Relaxed crystal structures

LaPb7 (Fm-3m), relaxed in r2SCAN:
{"group": "Fm-3m", "cell": {"a": 9.953}, "sites": [["La", "4a", 0, 0, 0], ["Pb", "4b", 0.5, 0.5, 0.5], ["Pb", "24d", 0, 0.25, 0.25]]}

LaYSn6 (Fm-3m), relaxed in r2SCAN:
{"group": "Fm-3m", "cell": {"a": 9.501}, "sites": [["La", "4a", 0, 0, 0], ["Y", "4b", 0.5, 0.5, 0.5], ["Sn", "24d", 0, 0.25, 0.25]]}

LaYPb6 (Fm-3m), relaxed in r2SCAN:
{"group": "Fm-3m", "cell": {"a": 9.815}, "sites": [["La", "4a", 0, 0, 0], ["Y", "4b", 0.5, 0.5, 0.5], ["Pb", "24d", 0, 0.25, 0.25]]}

LaPrSn6 (Fm-3m), relaxed in r2SCAN:
{"group": "Fm-3m", "cell": {"a": 9.58}, "sites": [["La", "4a", 0, 0, 0], ["Pr", "4b", 0.5, 0.5, 0.5], ["Sn", "24d", 0, 0.25, 0.25]]}

CaLaPb6 (Fm-3m), relaxed in r2SCAN:
{"group": "Fm-3m", "cell": {"a": 9.866}, "sites": [["La", "4a", 0, 0, 0], ["Ca", "4b", 0.5, 0.5, 0.5], ["Pb", "24d", 0, 0.25, 0.25]]}

LaCeSn6 (Fm-3m), relaxed in r2SCAN:
{"group": "Fm-3m", "cell": {"a": 9.525}, "sites": [["La", "4a", 0, 0, 0], ["Ce", "4b", 0.5, 0.5, 0.5], ["Sn", "24d", 0, 0.25, 0.25]]}

CaPuPb6 (Fm-3m), relaxed in r2SCAN:
{"group": "Fm-3m", "cell": {"a": 9.771}, "sites": [["Pu", "4a", 0, 0, 0], ["Ca", "4b", 0.5, 0.5, 0.5], ["Pb", "24d", 0, 0.25, 0.25]]}

LaTl7 (Fm-3m), relaxed in r2SCAN:
{"group": "Fm-3m", "cell": {"a": 9.804}, "sites": [["La", "4a", 0, 0, 0], ["Tl", "4b", 0.5, 0.5, 0.5], ["Tl", "24d", 0, 0.25, 0.25]]}

LaPb6Bi (Fm-3m), relaxed in r2SCAN:
{"group": "Fm-3m", "cell": {"a": 9.979}, "sites": [["La", "4a", 0, 0, 0], ["Bi", "4b", 0.5, 0.5, 0.5], ["Pb", "24d", 0, 0.25, 0.25]]}

LaInPb6 (Fm-3m), relaxed in r2SCAN:
{"group": "Fm-3m", "cell": {"a": 9.91}, "sites": [["La", "4a", 0, 0, 0], ["In", "4b", 0.5, 0.5, 0.5], ["Pb", "24d", 0, 0.25, 0.25]]}

LaPb7 (P4/mmm), relaxed in r2SCAN:
{"group": "P4/mmm", "cell": {"a": 4.905, "c": 20.539}, "sites": [["La", "2g", 0, 0, 0.1144], ["Pb", "2f", 0, 0.5, 0], ["Pb", "2h", 0.5, 0.5, 0.1283], ["Pb", "4i", 0, 0.5, 0.2493], ["Pb", "2g", 0, 0, 0.375], ["Pb", "2h", 0.5, 0.5, 0.3754], ["Pb", "2e", 0, 0.5, 0.5]]}

LaPb7 (P4/mmm), relaxed in r2SCAN:
{"group": "P4/mmm", "cell": {"a": 4.929, "c": 10.144}, "sites": [["La", "1a", 0, 0, 0], ["Pb", "1b", 0, 0, 0.5], ["Pb", "1c", 0.5, 0.5, 0], ["Pb", "1d", 0.5, 0.5, 0.5], ["Pb", "4i", 0, 0.5, 0.2535]]}

LaPrSn6 (P4/mmm), relaxed in r2SCAN:
{"group": "P4/mmm", "cell": {"a": 4.797, "c": 9.54}, "sites": [["La", "1a", 0, 0, 0], ["Pr", "1b", 0, 0, 0.5], ["Sn", "1c", 0.5, 0.5, 0], ["Sn", "1d", 0.5, 0.5, 0.5], ["Sn", "4i", 0, 0.5, 0.2511]]}

LaPrSn6 (Amm2), relaxed in r2SCAN:
{"group": "Amm2", "cell": {"a": 4.414, "b": 4.506, "c": 23.419}, "sites": [["La", "2b", 0.5, 0, 0.585], ["Pr", "2a", 0, 0, 0.4222], ["Sn", "2a", 0, 0, 0.0419], ["Sn", "2b", 0.5, 0, 0.961], ["Sn", "2b", 0.5, 0, 0.1925], ["Sn", "2a", 0, 0, 0.6944], ["Sn", "2a", 0, 0, 0.8169], ["Sn", "2b", 0.5, 0, 0.3149]]}
